Relaxed structures: amorphous Ta40Si35Y25 oxynitride with 40% N

A learned potential made each cell by melting and quenching, and set its density. DFT then relaxed only the atoms.

A cell of the glass (N21O31Si11Ta12Y7), relaxed in r2SCAN:
82
Lattice="10.3594 0 0 0 10.3594 0 0 0 10.3594" pbc="T T T"
Ta 2.371 4.956 0.113
N 2.864 6.809 0.087
Ta 1.231 1.467 0.188
O 4.974 1.163 0.332
Ta 8.698 6.718 0.449
O 5.466 4.826 0.463
O 8.769 4.829 0.59
N 0.091 7.975 0.551
N 6.926 6.983 1.113
N 2.139 0.214 1.33
Y 6.836 0.39 1.259
N 10.328 2.434 1.445
Si 6.06 5.648 1.764
Ta 8.668 3.401 1.876
N 1.836 4.634 2.003
Si 0.241 7.959 2.258
O 7.362 2.159 2.535
O 9.502 6.76 2.544
O 4.761 6.128 2.57
Si 0.868 3.385 2.696
O 5.092 10.301 2.662
Ta 3.176 0.914 2.823
O 4.203 2.503 2.756
O 7.026 4.755 2.783
O 1.729 7.722 2.769
O 9.975 9.325 2.902
O 7.427 9.669 3.225
N 9.693 3.927 3.457
Y 2.919 6.168 3.481
N 1.668 2.247 3.722
Si 5.932 9.84 3.991
Y 5.74 2.887 4.099
Si 8.868 9.44 4.072
Y 8.484 5.925 4.276
N 3.057 0.083 4.52
O 5.559 8.345 4.475
O 9.111 0.403 4.916
O 8.714 8.075 4.92
N 6.085 0.77 5.128
Y 9.188 2.405 5.33
O 7.416 3.84 5.368
O 4.332 5.973 5.439
Ta 2.164 1.975 5.602
O 1.812 7.9 5.557
Si 2.636 9.392 5.781
N 3.663 3.19 5.913
N 7.17 6.28 6.296
Ta 5.443 7.572 6.283
N 0.746 3.091 6.385
O 3.968 8.812 6.526
N 1.664 0.167 6.626
N 10.06 6.247 6.71
Si 7.21 4.655 6.809
Si 1.254 7.023 6.855
Ta 6.56 0.394 6.96
Ta 3.936 4.801 6.958
O 2.078 5.586 6.982
N 6.766 8.838 7.065
Ta 8.5 7.664 7.214
O 9.576 9.279 7.313
O 8.087 1.535 7.471
O 5.826 4.115 7.5
N 8.54 4.098 7.747
Ta 0.173 4.435 7.684
Si 0.709 9.732 7.799
O 4.831 6.612 7.87
N 5.177 0.936 8.117
N 1.406 8.123 8.168
Si 8.553 2.607 8.68
O 3.552 4.419 8.823
O 10.149 2.642 8.957
N 8.357 7.093 8.975
N 0.853 0.011 9.336
O 0.84 5.039 9.399
Si 4.911 0.009 9.516
Y 5.17 3.04 9.568
O 3.726 9.267 9.639
Y 5.118 7.366 9.907
O 7.593 2.377 9.984
O 6.197 9.425 9.96
Ta 1.789 8.519 10.067
O 2.568 2.756 10.294

A cell of the glass (N20O30Si9Ta12Y8), relaxed in r2SCAN:
79
Lattice="10.2405 0 0 0 10.2405 0 0 0 10.2405" pbc="T T T"
N 7.17 0.348 0.17
O 0.643 4.261 0.188
Ta 0.55 9.084 0.184
Y 9.519 6.177 0.491
O 5.712 2.478 0.974
N 1.1 7.52 1.005
N 2.125 0.301 1.101
O 9.671 0.303 1.161
Y 0.582 2.291 1.176
N 6.654 5.356 1.334
O 8.347 7.947 1.432
Si 8.112 0.804 1.458
O 8.369 2.462 1.524
O 3.757 6.725 1.616
Ta 6.537 3.585 2.163
O 2.494 2.644 2.366
N 4.638 0.098 2.617
Ta 5.244 6.388 2.634
O 9.571 6.125 2.829
Ta 2.986 0.758 2.89
N 6.228 8.041 2.936
N 7.43 0.355 3.044
Y 1.447 6.951 3.138
N 4.955 4.347 3.159
Ta 8.319 7.51 3.269
Si 5.925 9.664 3.44
O 10.045 8.602 3.643
O 1.632 4.751 3.673
O 9.736 1.499 3.832
Ta 3.284 3.749 3.928
O 7.145 5.936 3.93
N 7.377 3.077 3.987
Si 8.104 1.536 4.135
O 3.777 6.82 4.163
N 2.019 10.046 4.408
N 3.465 1.982 4.666
Ta 0.112 10.083 4.928
O 8.101 8.234 5.192
N 5.703 9.605 5.214
Ta 7.436 4.614 5.322
Si 2.526 0.976 5.645
Y 0.51 4.223 5.638
N 8.139 0.698 5.719
O 1.302 6.662 5.739
N 3.183 4.528 5.861
O 9.007 5.615 5.895
Ta 3.156 6.425 5.874
Si 7.259 9.432 5.867
N 1.019 1.51 6.207
O 8.51 3.219 6.322
O 5.966 4.734 6.344
O 0.058 9.176 6.495
O 3.4 0.323 6.861
Si 8.017 1.848 7.075
Ta 4.818 9.276 7.131
Y 9.666 7.29 7.24
N 3.997 7.584 7.226
O 6.903 8.979 7.418
N 0.859 3.675 7.731
Y 4.455 3.711 7.702
N 6.492 1.862 7.81
Si 0.548 2.03 7.775
O 9.248 1.549 8.096
O 0.564 6.167 8.73
Si 1.276 4.71 8.956
O 2.885 5.062 8.952
O 5.795 4.398 9.136
N 1.968 9.042 9.078
N 4.808 9.846 9.089
O 1.264 1.511 9.169
O 3.93 2.084 9.195
O 7.829 6.223 9.272
O 9.388 8.422 9.281
Ta 5.814 1.352 9.507
Ta 2.88 0.402 9.561
Y 3.213 7.141 9.694
Y 7.135 8.504 9.716
O 5.47 7 9.798
Si 6.402 5.654 9.861

A cell of the glass (N20O30Si11Ta11Y7), relaxed in r2SCAN:
79
Lattice="10.2376 0 0 0 10.2376 0 0 0 10.2376" pbc="T T T"
N 6.362 2.051 0.082
Ta 4.857 3.072 0.481
N 7.386 8.533 0.518
Ta 3.628 8.801 0.544
O 0.828 4.426 0.739
O 9.142 6.309 0.784
Si 9.01 7.98 0.907
N 0.478 1.255 1.023
Ta 1.768 2.704 1.248
N 3.622 6.876 1.288
N 3.579 2.029 1.718
O 5.389 4.45 1.678
Si 10.171 5.367 1.708
O 5.004 9.53 1.707
O 2.345 8.896 2.235
Si 2.379 7.218 2.531
Ta 6.961 8.901 2.466
O 9.264 4.293 2.616
N 8.959 8.478 2.561
N 0.797 6.489 2.702
Ta 4.937 5.962 2.771
O 1.586 3.395 2.974
N 6.361 7.172 2.987
Y 10.121 0.11 3.128
Y 3.951 0.528 3.378
O 7.811 0.483 3.352
N 3.289 6.607 3.858
Si 9.038 4.146 4.223
O 5.904 9.453 4.236
O 5.447 5.116 4.419
Si 1.772 2.929 4.521
Ta 10.165 7.208 4.502
Si 6.75 0.58 4.614
N 1.926 1.219 4.552
O 5.564 1.689 4.565
O 8.743 5.706 4.618
N 1.077 8.754 4.581
O 7.909 3.224 4.914
O 0.17 3.416 4.975
N 3.07 3.781 5.196
Y 6.761 6.751 5.369
N 8.686 8.157 5.524
Ta 2.886 5.641 5.563
O 9.916 0.582 5.839
Y 5.626 3.518 5.899
N 0.955 6.162 5.862
Ta 1.55 10.013 5.894
O 7.49 0.522 6.052
N 3.324 9.648 6.616
Y 9.118 2.458 6.732
O 4.209 6.273 6.721
O 6.765 5.219 6.783
Ta 8.734 9.427 6.875
Si 0.564 5.419 7.424
O 9.49 4.461 7.591
O 3.507 2.079 7.717
N 0.49 9.37 7.73
O 7.128 2.803 7.766
N 2.061 4.659 7.771
O 7.431 8.523 8.006
O 5.855 0.627 8.062
Ta 4.015 0.169 8.165
O 0.955 2.061 8.321
Si 2.312 3.059 8.298
O 0.106 6.69 8.36
Y 7.383 4.84 8.715
N 8.606 0.887 8.756
Si 6.974 1.541 8.841
Y 3.949 6.134 8.902
Si 0.788 8.065 8.881
O 5.061 4.241 9.172
O 6.233 6.567 9.294
O 2.307 7.703 9.318
Si 6.507 8.161 9.334
N 4.873 8.718 9.27
Ta 0.106 0.532 9.452
O 2.762 0.034 9.684
O 2.84 3.2 9.87
N 10.153 8.801 10.164

A cell of the glass (N21O31Si11Ta12Y7), relaxed in r2SCAN:
82
Lattice="10.3594 0 0 0 10.3594 0 0 0 10.3594" pbc="T T T"
Si 2.95 1.163 0.027
Ta 6.236 1.651 0.074
N 0.586 5.627 0.07
N 3.316 9.795 0.102
Ta 9.83 1.805 0.279
Ta 6.474 6.485 0.297
Si 1.61 6.966 0.366
N 8.06 5.19 0.469
N 4.333 1.982 0.603
O 7.942 8.049 0.638
O 0.585 8.252 0.676
O 1.527 1.367 0.826
N 6.431 10.301 0.806
N 5.049 5.382 1.138
Si 9.659 5.081 1.159
N 9.336 0.171 1.317
N 9.873 3.392 1.42
N 5.225 7.919 1.379
Ta 4.716 9.725 1.481
O 2.667 6.828 1.612
O 6.654 2.498 1.842
Si 4.284 6.618 2.022
Y 4.927 3.589 2.406
O 3.177 0.03 2.642
O 9.721 5.964 2.575
Y 0.974 0.065 2.702
Y 7.676 9.562 2.705
Y 8.364 3.021 3.227
O 7.53 7.275 3.295
O 5.519 10.034 3.425
O 9.788 8.566 3.638
O 6.696 4.445 3.675
N 4.644 6.446 3.707
Si 9.161 7.041 3.676
O 1.054 1.855 3.873
O 8.18 0.954 4.086
O 3.595 2.366 4.168
Ta 4.077 0.475 4.407
Ta 6.397 6.164 4.523
Si 2.028 2.715 4.827
O 1.976 4.344 4.82
O 2.873 9.649 5.061
O 9.172 3.589 5.203
N 8.998 6.553 5.295
O 1.72 7.002 5.472
Y 3.789 7.671 5.572
Si 8.266 0.683 5.705
O 5.982 7.532 5.846
O 5.088 0.612 6.025
Si 2.039 5.494 6.029
O 7.842 9.485 5.993
N 9.871 0.615 6.263
N 6.791 5.058 6.343
Y 9.982 8.494 6.31
N 2.033 2.154 6.449
Ta 8.878 4.925 6.373
O 7.303 1.781 6.473
N 3.675 5.581 6.699
N 0.652 5.245 7.021
Si 5.808 1.6 7.139
N 4.753 2.928 7.346
O 1.373 9.425 7.489
Ta 0.759 0.99 7.577
Ta 5.341 4.997 7.579
O 4.311 8.755 7.629
Si 3.133 2.565 7.749
Y 6.592 8.62 7.67
N 8.975 4.486 8.355
O 8.893 8.442 8.428
O 6.038 0.736 8.519
O 2.478 3.807 8.63
N 2.771 1.101 8.661
Ta 0.606 4.467 8.728
Ta 2.895 9.183 8.679
O 0.277 2.497 8.827
N 6.018 6.616 8.837
O 6.265 3.971 9.152
O 10.189 0.186 9.258
O 2.347 7.447 9.341
Si 7.852 4.012 9.537
N 8.089 2.345 9.923
Ta 9.394 9.018 10.231

A cell of the glass (N21O31Si11Ta12Y7), relaxed in r2SCAN:
82
Lattice="10.3594 0 0 0 10.3594 0 0 0 10.3594" pbc="T T T"
O 7.592 2.582 0.167
O 5.475 6.978 0.215
Ta 9.63 1.468 0.407
N 4.414 9.955 0.421
O 9.559 8.545 0.452
O 0.964 0.363 0.58
Si 7.06 4.156 0.641
N 5.435 3.711 0.947
Ta 2.94 0.718 1.039
Si 8.093 9.085 0.992
Ta 3.589 3.724 1.2
Y 3.796 7.796 1.291
O 0.804 6.128 1.423
N 8.221 0.325 1.627
Y 6.099 1.609 1.956
N 7.969 4.714 1.958
Y 10.181 4.158 2.051
O 9.982 1.965 2.339
N 7.829 8.024 2.331
N 3.771 1.872 2.406
O 1.928 3.785 2.487
N 3.712 5.496 2.54
O 2.583 9.395 2.484
Y 10.036 7.506 2.698
O 5.052 7.789 3.139
Ta 9.201 0.504 3.454
O 6.502 3.029 3.495
Si 7.269 4.447 3.532
Si 4.772 6.233 3.639
N 0.163 9.55 3.583
Si 1.841 9.609 3.945
O 5.505 0.71 3.997
Ta 2.378 4.89 3.998
N 6.378 5.851 3.991
Ta 7.002 7.818 4.022
N 0.455 5.62 4.062
O 7.625 9.912 4.245
Ta 3.767 1.717 4.431
O 2.157 0.78 4.47
N 8.46 4.258 4.819
O 3.736 6.211 4.937
O 9.254 1.673 4.957
N 3.18 3.427 4.963
O 2.336 8.623 5.089
Si 9.508 5.609 5.235
N 8.63 7.241 5.202
O 5.721 8.612 5.49
Ta 6.322 0.118 5.681
Si 8.43 2.801 5.819
O 6.964 1.981 6.125
O 4.444 0.771 6.199
Y 3.772 7.893 6.472
O 7.831 9.59 6.728
N 10.109 5.422 6.776
Si 8.588 8.136 6.831
N 8.849 3.075 7.432
O 2.217 6.496 7.421
Si 0.528 6.603 7.655
N 10.173 8.196 7.659
N 1.812 3.46 7.831
O 4.795 6.068 7.764
O 7.622 7.231 7.822
Y 3.25 1.593 8.06
O 4.533 3.487 8.094
Ta 10.343 3.935 8.334
Ta 3.149 4.792 8.252
Y 6.709 2.761 8.371
O 5.157 8.574 8.419
O 1.966 10.129 8.46
O 5.669 0.827 8.723
Ta 6.126 6.717 8.888
N 0.323 5.797 9.144
O 9.526 0.343 9.175
Ta 0.493 9.323 9.254
O 6.991 4.955 9.512
Si 5.558 9.756 9.501
N 2.868 5.229 10.139
O 1.806 7.861 10.117
O 6.989 9.177 10.127
N 10.19 3.186 10.201
N 3.033 2.236 10.285
Si 1.429 6.24 10.308
